Relaxed structures from a DFT study of the reaction MoOCl4* → MoCl4* + O* on Mo(321) precovered with 10.8 O per nm²

They can include metastable forms and reference structures, such as a clean host or a free molecule. Learned potentials proposed many of the starting structures, and made any amorphous part.

A slab (Mo66O12), relaxed in rev-vdW-DF2 with the first 30 atoms held:
78
Lattice="9.9571 0 0 -1.9914 11.1768 0 0 0 25" pbc="T T F"
Mo 0 0 6
Mo 7.966 1.863 6
Mo 5.974 3.726 6
Mo 3.983 5.588 6
Mo 1.991 7.451 6
Mo 0 9.314 6
Mo 2.987 0.532 6.841
Mo 0.996 2.395 6.841
Mo 8.961 4.258 6.841
Mo 6.97 6.121 6.841
Mo 4.978 7.983 6.841
Mo 2.987 9.846 6.841
Mo 5.974 1.065 7.683
Mo 3.983 2.927 7.683
Mo 1.991 4.79 7.683
Mo 0 6.653 7.683
Mo 7.966 8.516 7.683
Mo 5.974 10.379 7.683
Mo 8.961 1.597 8.525
Mo 6.97 3.46 8.525
Mo 4.978 5.322 8.525
Mo 2.987 7.185 8.525
Mo 0.996 9.048 8.525
Mo -0.996 10.911 8.525
Mo 3.983 0.266 9.366
Mo 1.991 2.129 9.366
Mo 0 3.992 9.366
Mo 7.966 5.854 9.366
Mo 5.974 7.717 9.366
Mo 3.983 9.58 9.366
Mo 6.956 0.815 10.213
Mo 4.978 2.665 10.21
Mo 3.006 4.515 10.189
Mo 1.023 6.385 10.195
Mo -0.993 8.245 10.197
Mo 6.968 10.115 10.196
Mo 5.997 5.04 11.03
Mo -0.01 1.311 11.068
Mo 7.955 3.176 11.06
Mo 4.019 6.926 11.069
Mo 2.009 8.795 11.063
Mo 0.006 10.641 11.059
Mo 4.968 0.038 11.936
Mo 2.97 1.88 11.907
Mo 0.969 3.701 11.884
Mo -0.977 5.592 11.916
Mo 6.993 7.467 11.935
Mo 4.977 9.348 11.903
Mo 2.046 6.024 12.673
Mo 0.086 7.952 12.703
Mo 7.982 9.789 12.744
Mo 7.952 0.489 12.77
Mo 5.965 2.488 12.829
Mo 4.029 4.295 12.751
Mo 5.018 6.713 13.477
Mo 0.849 1.094 13.626
Mo 8.844 3.028 13.597
Mo 7.001 4.947 13.551
Mo 3.004 8.628 13.605
Mo 0.944 10.462 13.61
O 1.327 7.154 14.211
O -0.703 9.052 14.248
O 7.217 1.672 14.274
Mo 3.658 1.77 14.312
Mo 1.743 3.588 14.331
O 7.216 10.927 14.262
Mo 5.76 0.043 14.538
Mo 5.745 9.315 14.513
Mo -0.014 5.684 14.631
Mo 7.884 7.58 14.635
O 2.252 0.556 15.049
O 0.199 2.427 15.003
O 4.394 7.901 14.964
O 2.339 9.913 15.027
O 8.025 5.665 15.159
O 1.154 4.836 15.771
O 4.926 10.531 15.823
O 7.035 8.533 15.908
